Relaxed crystal structures

Dy3Co3Cu (Cmcm), relaxed in r2SCAN:
{"group": "Cmcm", "cell": {"a": 4.317, "b": 9.841, "c": 12.089}, "sites": [["Dy", "4c", 0, 0.0149, 0.25], ["Dy", "8f", 0, 0.2746, 0.6044], ["Co", "4c", 0, 0.3194, 0.25], ["Co", "8f", 0, 0.4343, 0.0855], ["Cu", "4a", 0, 0, 0]]}

HoCoC (P42/mmc), relaxed in r2SCAN:
{"group": "P4_2/mmc", "cell": {"a": 3.619, "c": 6.843}, "sites": [["Ho", "2e", 0, 0, 0.25], ["Co", "2b", 0.5, 0.5, 0], ["C", "2c", 0, 0.5, 0]]}
